Relaxed structures from a DFT study of a free-standing 1.12 nm thick (111) film of IrAl (Pm-3m); 13 atomic layers, both faces Al-terminated

They can include metastable forms, forms that only their symmetry keeps from distorting, and reference structures, such as a clean host or a free molecule. Many lattices were held, and may come from another functional.

A film (7 Al and 6 Ir atoms), relaxed in PBEsol:
13
Lattice="4.2342 0 0 2.1171 3.6669 0 0 0 25.4" pbc="T T F"
Al 0 0 7.587
Ir 2.117 1.222 8.465
Al 4.234 2.445 9.098
Ir 0 0 10.184
Al 2.117 1.222 10.97
Ir 4.234 2.445 11.842
Al 0 0 12.7
Ir 2.117 1.222 13.558
Al 4.234 2.445 14.43
Ir 0 0 15.216
Al 2.117 1.222 16.302
Ir 4.234 2.445 16.935
Al 0 0 17.813

A film (7 Al and 6 Ir atoms), relaxed in r2SCAN:
13
Lattice="4.2342 0 0 2.1171 3.6669 0 0 0 25.4" pbc="T T F"
Al 0 0 7.593
Ir 2.117 1.222 8.457
Al 4.234 2.445 9.088
Ir 0 0 10.185
Al 2.117 1.222 10.964
Ir 4.234 2.445 11.844
Al 0 0 12.7
Ir 2.117 1.222 13.556
Al 4.234 2.445 14.436
Ir 0 0 15.215
Al 2.117 1.222 16.312
Ir 4.234 2.445 16.943
Al 0 0 17.807
